Relaxed structures from a DFT study of Mn on Ga's site at the threading edge (a-type) dislocation in GaN (P63mc)

They can include metastable forms and reference structures, such as a clean host or a free molecule. Learned potentials proposed many of the starting structures, and made any amorphous part.

The defect in the dipole's cell (Ga339MnN340, net moment 4 μB), relaxed in r2SCAN:
680
Lattice="27.1054 0 -0.0001 1.511 27.6512 -0.0001 0 0 10.3674" pbc="T T T"
Ga 16.188 1.612 -0.001
Ga 12.818 1.768 0
Ga 26.249 1.754 -0.001
Ga 2.556 1.934 -0.001
Ga 9.426 1.945 -0.001
Ga 4.121 4.735 0
Ga 7.866 4.752 0.001
Ga 17.971 9.798 0.003
Ga 21.073 9.76 0.001
Ga 24.163 9.849 0
Ga 14.911 9.945 0.002
Ga 27.192 10.048 -0.001
Ga 11.895 10.132 0.002
Ga 19.521 12.519 0.009
Ga 16.502 12.691 0.004
Ga 13.504 12.897 0.002
Ga 10.528 13.125 0.001
Ga 7.513 13.287 0
Mn 21.042 15.23 0.005
Ga 18.084 15.423 0.006
Ga 15.096 15.665 0.004
Ga 12.089 15.863 0.003
Ga 2.886 15.974 0.001
Ga 9.049 16.014 0.003
Ga 5.966 16.056 0.002
Ga 19.665 18.101 0.003
Ga 22.418 18.135 0.001
Ga 16.746 18.415 0.008
Ga 25.326 18.483 0.004
Ga 13.709 18.604 0.006
Ga 1.267 18.684 0.003
Ga 10.628 18.746 0.004
Ga 4.376 18.795 0.003
Ga 7.508 18.814 0.003
Ga 18.853 21.118 0.005
Ga 23.211 21.147 0.002
Ga 15.58 21.285 0.001
Ga 12.343 21.445 0.001
Ga 2.653 21.488 -0.001
Ga 9.12 21.54 0.001
Ga 5.892 21.556 0
Ga 21.032 23.703 0.006
Ga 17.527 23.898 0.006
Ga 24.547 23.921 0.005
Ga 14.146 24.075 0.001
Ga 27.948 24.102 0
Ga 4.197 24.242 -0.001
Ga 10.81 24.225 0
Ga 7.507 24.283 0
Ga 19.345 26.494 0
Ga 22.72 26.497 -0.001
Ga 15.94 26.662 0.002
Ga 26.141 26.668 0.002
Ga 2.443 26.842 0
Ga 12.554 26.837 0.001
Ga 5.835 26.992 -0.001
Ga 9.176 26.99 -0.001
N 17.976 9.812 1.947
N 21.076 9.775 1.944
N 24.168 9.86 1.942
N 14.905 9.955 1.949
N 11.877 10.146 1.947
N 27.209 10.056 1.942
N 3.033 10.378 1.924
N 8.942 10.42 1.925
N 5.987 10.652 1.901
N 19.523 12.557 1.941
N 22.568 12.586 1.932
N 16.503 12.704 1.944
N 25.577 12.778 1.936
N 13.509 12.917 1.947
N 1.432 13.069 1.937
N 10.533 13.137 1.94
N 4.436 13.295 1.93
N 7.525 13.315 1.931
N 18.051 15.428 1.935
N 24.008 15.474 1.925
N 15.087 15.685 1.946
N 26.966 15.785 1.939
N 12.09 15.88 1.945
N 2.881 15.991 1.939
N 9.058 16.032 1.942
N 5.968 16.069 1.941
N 19.573 18.122 1.915
N 22.487 18.142 1.913
N 16.696 18.44 1.945
N 25.363 18.501 1.939
N 13.688 18.621 1.948
N 1.283 18.696 1.943
N 4.382 18.801 1.946
N 7.511 18.82 1.947
N 10.625 18.757 1.948
N 18.586 21.161 1.933
N 23.468 21.184 1.931
N 26.58 21.344 1.949
N 19.521 1.531 1.964
N 16.191 1.588 1.965
N 22.858 1.575 1.964
N 12.817 1.746 1.965
N 26.252 1.727 1.964
N 2.561 1.91 1.967
N 9.421 1.925 1.968
N 5.995 2.087 1.974
N 17.88 4.277 1.96
N 21.165 4.263 1.959
N 24.474 4.335 1.96
N 14.585 4.371 1.962
N 0.731 4.496 1.963
N 11.241 4.535 1.965
N 4.168 4.708 1.972
N 7.817 4.726 1.973
N 19.523 7.006 1.954
N 22.734 7.028 1.953
N 16.321 7.072 1.955
N 25.955 7.145 1.953
N 13.119 7.213 1.957
N 2.092 7.362 1.952
N 9.891 7.414 1.954
N 5.21 7.798 1.951
N 6.779 7.808 1.953
N 21.02 15.315 1.976
N 15.493 21.3 1.952
N 12.318 21.446 1.954
N 2.678 21.484 1.952
N 9.115 21.536 1.954
N 5.899 21.55 1.954
N 21.032 23.643 1.982
N 17.513 23.888 1.97
N 24.559 23.904 1.969
N 14.138 24.061 1.962
N 27.957 24.082 1.961
N 4.199 24.223 1.96
N 10.809 24.209 1.961
N 7.508 24.267 1.961
N 19.35 26.463 1.971
N 22.715 26.463 1.97
N 15.939 26.638 1.966
N 26.143 26.638 1.965
N 2.444 26.814 1.964
N 12.554 26.814 1.965
N 5.832 26.967 1.966
N 9.18 26.967 1.967
Ga 19.915 19.944 2.499
Ga 22.141 19.964 2.497
Ga 17.85 0.674 2.591
Ga 21.193 0.673 2.591
Ga 14.47 0.827 2.593
Ga 24.587 0.825 2.592
Ga 0.889 1 2.593
Ga 11.084 1.003 2.594
Ga 4.309 1.17 2.591
Ga 7.68 1.171 2.591
Ga 16.216 3.437 2.592
Ga 19.52 3.38 2.592
Ga 22.831 3.422 2.591
Ga 12.879 3.588 2.592
Ga 26.187 3.565 2.592
Ga 2.483 3.751 2.596
Ga 9.498 3.768 2.596
Ga 5.995 3.966 2.597
Ga 17.907 6.12 2.593
Ga 21.135 6.105 2.592
Ga 14.684 6.215 2.592
Ga 24.374 6.176 2.591
Ga 0.529 6.333 2.59
Ga 11.448 6.378 2.591
Ga 3.818 6.532 2.591
Ga 8.174 6.553 2.594
Ga 19.518 8.844 2.595
Ga 16.399 8.914 2.596
Ga 22.649 8.866 2.593
Ga 25.756 8.982 2.594
Ga 13.322 9.057 2.596
Ga 1.698 9.188 2.596
Ga 10.29 9.247 2.597
Ga 4.609 9.555 2.589
Ga 7.377 9.571 2.59
Ga 17.977 11.644 2.597
Ga 21.055 11.604 2.591
Ga 24.127 11.692 2.589
Ga 14.945 11.799 2.596
Ga 27.148 11.899 2.591
Ga 11.946 11.998 2.594
Ga 3.004 12.199 2.591
Ga 8.972 12.241 2.593
Ga 5.986 12.408 2.592
Ga 19.512 14.374 2.606
Ga 22.559 14.403 2.596
Ga 16.502 14.538 2.593
Ga 25.572 14.609 2.585
Ga 13.527 14.766 2.594
Ga 1.431 14.9 2.59
Ga 10.531 14.969 2.593
Ga 4.443 15.099 2.593
Ga 7.506 15.12 2.594
Ga 21.036 17.105 2.588
Ga 18.064 17.248 2.59
Ga 24.009 17.294 2.584
Ga 15.135 17.532 2.595
Ga 26.934 17.621 2.592
Ga 12.118 17.718 2.594
Ga 2.859 17.814 2.593
Ga 5.952 17.89 2.593
Ga 9.054 17.856 2.594
Ga 16.985 20.263 2.59
Ga 25.08 20.316 2.588
Ga 13.861 20.453 2.589
Ga 28.221 20.52 2.587
Ga 4.307 20.628 2.589
Ga 7.505 20.649 2.591
Ga 10.694 20.587 2.59
Ga 19.159 22.917 2.595
Ga 22.907 22.938 2.594
Ga 15.764 23.119 2.587
Ga 26.317 23.159 2.586
Ga 2.562 23.312 2.588
Ga 12.435 23.278 2.589
Ga 5.865 23.383 2.59
Ga 9.145 23.37 2.59
Ga 21.032 25.547 2.589
Ga 17.599 25.721 2.592
Ga 24.474 25.734 2.592
Ga 14.206 25.895 2.592
Ga 27.886 25.913 2.591
Ga 4.168 26.062 2.591
Ga 7.506 26.11 2.59
Ga 10.837 26.051 2.591
N 17.911 6.125 4.546
N 21.128 6.112 4.545
N 14.708 6.215 4.545
N 24.35 6.18 4.543
N 0.448 6.324 4.54
N 11.533 6.364 4.542
N 3.561 6.49 4.521
N 8.436 6.51 4.523
N 19.515 8.839 4.539
N 16.401 8.903 4.54
N 22.644 8.86 4.536
N 13.34 9.042 4.539
N 25.741 8.969 4.534
N 1.661 9.168 4.531
N 10.332 9.223 4.534
N 4.537 9.539 4.502
N 7.452 9.556 4.503
N 17.965 11.627 4.534
N 21.055 11.589 4.528
N 24.139 11.672 4.527
N 14.938 11.782 4.538
N 27.155 11.883 4.532
N 11.942 11.978 4.538
N 3.001 12.194 4.523
N 8.978 12.235 4.525
N 5.988 12.372 4.512
N 19.492 14.343 4.537
N 22.589 14.368 4.528
N 16.494 14.526 4.533
N 25.587 14.599 4.524
N 13.518 14.746 4.539
N 1.441 14.89 4.53
N 10.524 14.958 4.535
N 4.451 15.083 4.528
N 7.5 15.104 4.529
N 21.039 17.029 4.506
N 18.087 17.245 4.52
N 23.991 17.292 4.512
N 15.151 17.517 4.54
N 26.92 17.612 4.534
N 12.122 17.707 4.541
N 2.855 17.806 4.536
N 9.05 17.847 4.539
N 5.949 17.885 4.537
N 20.246 19.866 4.547
N 21.815 19.879 4.545
N 17.136 20.251 4.548
N 24.934 20.308 4.544
N 13.907 20.45 4.549
N 28.177 20.521 4.546
N 4.293 20.634 4.546
N 10.705 20.588 4.547
N 7.503 20.654 4.546
N 17.846 0.698 4.559
N 21.196 0.699 4.558
N 14.47 0.851 4.557
N 24.586 0.853 4.556
N 0.888 1.029 4.557
N 11.085 1.027 4.558
N 4.313 1.203 4.562
N 7.676 1.203 4.562
N 19.519 3.396 4.553
N 22.829 3.442 4.552
N 16.216 3.453 4.553
N 12.887 3.602 4.554
N 26.178 3.584 4.552
N 2.47 3.765 4.56
N 9.512 3.779 4.561
N 5.995 4.026 4.573
N 19.208 22.943 4.567
N 22.86 22.965 4.565
N 15.785 23.129 4.557
N 26.297 23.173 4.555
N 2.555 23.33 4.552
N 12.441 23.292 4.554
N 5.863 23.399 4.551
N 9.146 23.384 4.552
N 21.032 25.581 4.566
N 17.604 25.742 4.56
N 24.469 25.759 4.559
N 14.208 25.918 4.557
N 27.883 25.94 4.556
N 4.17 26.09 4.556
N 7.506 26.132 4.556
N 10.834 26.075 4.557
Ga 4.884 7.715 5.085
Ga 7.11 7.73 5.088
Ga 16.188 1.612 5.183
Ga 19.52 1.553 5.182
Ga 22.861 1.603 5.182
Ga 12.819 1.768 5.183
Ga 26.249 1.754 5.183
Ga 2.556 1.934 5.183
Ga 9.426 1.945 5.183
Ga 5.995 2.12 5.18
Ga 17.881 4.291 5.181
Ga 21.162 4.279 5.181
Ga 14.591 4.384 5.18
Ga 24.466 4.353 5.179
Ga 0.711 4.509 5.177
Ga 11.262 4.545 5.178
Ga 4.121 4.735 5.184
Ga 7.866 4.752 5.185
Ga 19.521 7.01 5.182
Ga 22.72 7.033 5.18
Ga 16.332 7.074 5.182
Ga 25.91 7.146 5.178
Ga 13.165 7.21 5.18
Ga 1.945 7.353 5.179
Ga 10.042 7.401 5.18
Ga 17.972 9.804 5.186
Ga 21.073 9.769 5.183
Ga 14.91 9.944 5.186
Ga 24.164 9.851 5.183
Ga 27.193 10.047 5.183
Ga 11.895 10.132 5.185
Ga 3.011 10.377 5.178
Ga 8.968 10.417 5.18
Ga 5.989 10.575 5.168
Ga 19.518 12.537 5.186
Ga 22.577 12.562 5.179
Ga 16.497 12.694 5.186
Ga 25.584 12.768 5.18
Ga 13.502 12.898 5.185
Ga 1.441 13.059 5.181
Ga 10.527 13.125 5.185
Ga 4.45 13.267 5.182
Ga 7.513 13.287 5.183
Ga 21.034 15.265 5.17
Ga 18.052 15.425 5.189
Ga 24.017 15.473 5.178
Ga 15.082 15.665 5.187
Ga 26.976 15.769 5.182
Ga 12.082 15.864 5.188
Ga 2.892 15.975 5.185
Ga 9.047 16.015 5.187
Ga 5.968 16.056 5.185
Ga 19.648 18.103 5.188
Ga 22.418 18.123 5.183
Ga 16.738 18.417 5.191
Ga 25.326 18.481 5.187
Ga 13.705 18.606 5.189
Ga 1.269 18.685 5.187
Ga 10.626 18.746 5.188
Ga 4.376 18.796 5.186
Ga 7.508 18.815 5.187
Ga 18.852 21.116 5.189
Ga 23.208 21.14 5.185
Ga 15.579 21.287 5.185
Ga 26.498 21.335 5.182
Ga 12.342 21.446 5.185
Ga 2.653 21.489 5.183
Ga 9.119 21.54 5.185
Ga 5.892 21.557 5.184
Ga 21.032 23.702 5.19
Ga 17.527 23.898 5.189
Ga 24.546 23.918 5.189
Ga 14.146 24.076 5.185
Ga 27.948 24.101 5.184
Ga 4.197 24.242 5.183
Ga 10.81 24.225 5.184
Ga 7.507 24.283 5.183
Ga 19.345 26.494 5.183
Ga 22.72 26.496 5.183
Ga 15.94 26.662 5.186
Ga 26.141 26.667 5.185
Ga 2.443 26.842 5.184
Ga 12.554 26.837 5.185
Ga 5.835 26.992 5.183
Ga 9.176 26.99 5.183
N 19.521 1.531 7.147
N 16.191 1.587 7.149
N 22.858 1.575 7.148
N 12.817 1.746 7.149
N 26.252 1.726 7.147
N 17.88 4.277 7.143
N 21.165 4.263 7.143
N 24.474 4.334 7.143
N 14.585 4.371 7.145
N 0.731 4.495 7.146
N 11.241 4.535 7.148
N 19.523 7.005 7.137
N 22.734 7.027 7.136
N 16.321 7.072 7.139
N 25.955 7.145 7.137
N 13.119 7.213 7.14
N 2.092 7.362 7.135
N 9.891 7.414 7.138
N 5.21 7.797 7.135
N 6.779 7.808 7.136
N 17.976 9.812 7.131
N 21.076 9.772 7.127
N 24.169 9.858 7.127
N 14.906 9.955 7.133
N 11.877 10.146 7.131
N 27.209 10.056 7.126
N 3.034 10.378 7.107
N 8.942 10.42 7.109
N 5.987 10.651 7.085
N 19.527 12.551 7.117
N 22.569 12.574 7.111
N 16.505 12.705 7.128
N 25.577 12.778 7.12
N 13.51 12.917 7.131
N 1.433 13.069 7.12
N 10.533 13.137 7.124
N 4.436 13.295 7.114
N 7.526 13.315 7.115
N 21.034 15.303 7.091
N 18.051 15.431 7.122
N 24.021 15.48 7.109
N 15.089 15.684 7.132
N 26.969 15.784 7.124
N 12.091 15.88 7.13
N 2.883 15.991 7.124
N 9.059 16.032 7.126
N 5.969 16.069 7.125
N 19.574 18.117 7.099
N 22.492 18.139 7.092
N 16.697 18.44 7.129
N 25.366 18.502 7.122
N 13.688 18.621 7.132
N 1.285 18.697 7.127
N 4.383 18.801 7.13
N 7.511 18.82 7.131
N 10.625 18.757 7.132
N 18.589 21.159 7.117
N 23.467 21.183 7.113
N 15.494 21.3 7.136
N 26.58 21.344 7.132
N 12.318 21.446 7.138
N 2.678 21.484 7.136
N 9.115 21.536 7.138
N 5.899 21.55 7.137
N 14.138 24.061 7.146
N 27.957 24.082 7.145
N 4.199 24.223 7.144
N 10.81 24.209 7.145
N 7.508 24.267 7.145
N 26.143 26.638 7.149
N 2.444 26.814 7.147
N 12.554 26.813 7.148
N 5.832 26.967 7.15
N 2.561 1.91 7.15
N 9.421 1.925 7.151
N 5.995 2.087 7.158
N 4.168 4.708 7.155
N 7.817 4.726 7.157
N 21.032 23.642 7.166
N 17.513 23.887 7.154
N 24.559 23.904 7.152
N 19.35 26.462 7.154
N 22.715 26.463 7.154
N 15.939 26.637 7.15
N 9.18 26.967 7.15
Ga 22.568 14.397 7.736
Ga 19.917 19.94 7.685
Ga 22.143 19.96 7.68
Ga 17.85 0.674 7.775
Ga 21.193 0.673 7.775
Ga 14.47 0.827 7.777
Ga 24.587 0.825 7.776
Ga 0.889 1 7.777
Ga 11.084 1.003 7.777
Ga 4.309 1.17 7.774
Ga 7.68 1.171 7.775
Ga 16.215 3.437 7.775
Ga 19.52 3.38 7.775
Ga 22.831 3.422 7.775
Ga 12.879 3.588 7.776
Ga 26.187 3.565 7.775
Ga 2.484 3.751 7.78
Ga 9.498 3.768 7.78
Ga 5.995 3.966 7.781
Ga 17.906 6.12 7.776
Ga 21.135 6.104 7.775
Ga 14.684 6.215 7.776
Ga 24.375 6.175 7.774
Ga 0.529 6.332 7.774
Ga 11.448 6.378 7.775
Ga 3.818 6.532 7.775
Ga 8.174 6.553 7.777
Ga 19.518 8.843 7.777
Ga 16.4 8.914 7.78
Ga 22.65 8.865 7.776
Ga 25.756 8.981 7.778
Ga 13.323 9.058 7.78
Ga 1.699 9.188 7.779
Ga 10.29 9.247 7.781
Ga 4.609 9.555 7.773
Ga 7.377 9.571 7.773
Ga 17.98 11.644 7.78
Ga 21.056 11.6 7.774
Ga 24.128 11.69 7.774
Ga 14.946 11.799 7.779
Ga 27.148 11.899 7.774
Ga 11.947 11.998 7.778
Ga 3.005 12.199 7.775
Ga 8.973 12.241 7.776
Ga 5.986 12.408 7.775
Ga 19.52 14.371 7.757
Ga 16.506 14.538 7.779
Ga 25.574 14.609 7.771
Ga 13.528 14.765 7.777
Ga 1.433 14.9 7.774
Ga 10.531 14.969 7.777
Ga 4.444 15.099 7.778
Ga 7.507 15.12 7.778
Ga 21.043 17.1 7.761
Ga 18.064 17.25 7.777
Ga 24.012 17.296 7.77
Ga 15.135 17.531 7.779
Ga 26.936 17.621 7.775
Ga 12.118 17.718 7.778
Ga 2.86 17.814 7.777
Ga 5.952 17.891 7.777
Ga 9.054 17.856 7.778
Ga 16.986 20.263 7.774
Ga 25.081 20.317 7.771
Ga 13.862 20.452 7.772
Ga 28.221 20.52 7.771
Ga 4.307 20.628 7.773
Ga 7.505 20.649 7.774
Ga 10.694 20.587 7.774
Ga 19.16 22.916 7.779
Ga 22.907 22.937 7.777
Ga 15.764 23.119 7.771
Ga 26.317 23.159 7.77
Ga 2.562 23.312 7.772
Ga 12.435 23.278 7.772
Ga 5.865 23.383 7.773
Ga 9.145 23.37 7.774
Ga 21.032 25.547 7.773
Ga 17.599 25.72 7.776
Ga 24.474 25.734 7.775
Ga 14.206 25.895 7.775
Ga 27.887 25.913 7.775
Ga 4.168 26.062 7.774
Ga 7.506 26.11 7.774
Ga 10.837 26.051 7.775
N 17.846 0.698 9.742
N 21.196 0.7 9.742
N 14.47 0.851 9.74
N 24.586 0.854 9.739
N 0.888 1.029 9.741
N 11.085 1.027 9.742
N 4.313 1.203 9.745
N 7.676 1.203 9.746
N 19.519 3.396 9.736
N 22.83 3.442 9.736
N 16.216 3.453 9.737
N 12.887 3.602 9.737
N 26.179 3.584 9.736
N 2.471 3.766 9.744
N 9.512 3.779 9.745
N 17.91 6.123 9.729
N 21.128 6.11 9.728
N 14.707 6.215 9.729
N 24.35 6.18 9.727
N 0.448 6.324 9.724
N 11.532 6.364 9.726
N 3.561 6.491 9.705
N 8.436 6.511 9.706
N 19.514 8.835 9.722
N 16.4 8.901 9.723
N 22.645 8.856 9.719
N 13.34 9.042 9.722
N 25.74 8.97 9.718
N 1.66 9.169 9.715
N 10.332 9.224 9.718
N 4.537 9.54 9.685
N 7.452 9.556 9.687
N 17.965 11.619 9.719
N 21.054 11.576 9.713
N 24.133 11.674 9.713
N 14.941 11.784 9.721
N 27.15 11.885 9.715
N 11.944 11.979 9.722
N 2.999 12.194 9.707
N 8.979 12.235 9.709
N 5.987 12.372 9.696
N 19.523 14.307 9.688
N 22.559 14.355 9.662
N 16.52 14.527 9.72
N 25.56 14.6 9.712
N 13.53 14.746 9.723
N 1.43 14.89 9.714
N 10.528 14.958 9.719
N 4.447 15.083 9.712
N 7.5 15.104 9.714
N 21.06 17.038 9.668
N 18.101 17.244 9.706
N 23.988 17.297 9.698
N 15.158 17.516 9.724
N 26.918 17.611 9.717
N 12.126 17.707 9.725
N 2.854 17.805 9.72
N 9.052 17.847 9.723
N 5.949 17.884 9.721
N 20.252 19.874 9.733
N 21.817 19.894 9.729
N 17.138 20.25 9.732
N 24.934 20.309 9.728
N 13.909 20.449 9.733
N 28.177 20.521 9.73
N 4.293 20.633 9.729
N 10.706 20.588 9.731
N 7.503 20.653 9.73
N 22.862 22.969 9.748
N 15.785 23.128 9.741
N 26.298 23.173 9.739
N 2.555 23.33 9.736
N 12.441 23.291 9.738
N 5.863 23.399 9.735
N 9.146 23.384 9.736
N 21.032 25.582 9.75
N 17.603 25.742 9.744
N 24.469 25.761 9.742
N 14.208 25.917 9.741
N 27.884 25.94 9.739
N 4.171 26.09 9.74
N 7.506 26.132 9.739
N 10.834 26.075 9.741
N 5.995 4.026 9.757
N 19.208 22.945 9.75
Ga 4.883 7.716 10.269
Ga 7.11 7.731 10.271
Ga 19.52 1.553 10.366
Ga 22.861 1.603 10.366
Ga 5.995 2.12 10.364
Ga 17.88 4.29 10.365
Ga 21.162 4.278 10.365
Ga 14.59 4.384 10.364
Ga 24.467 4.352 10.363
Ga 0.711 4.509 10.361
Ga 11.262 4.545 10.362
Ga 19.521 7.007 10.366
Ga 22.721 7.031 10.364
Ga 16.331 7.072 10.366
Ga 25.91 7.146 10.362
Ga 13.165 7.21 10.363
Ga 1.945 7.354 10.362
Ga 10.042 7.402 10.364
Ga 3.01 10.377 10.362
Ga 8.968 10.417 10.364
Ga 5.989 10.576 10.351
Ga 22.565 12.556 10.366
Ga 25.579 12.767 10.366
Ga 1.438 13.059 10.366
Ga 4.449 13.267 10.366
Ga 23.987 15.48 10.362
Ga 26.963 15.77 10.366
Ga 26.498 21.336 10.366
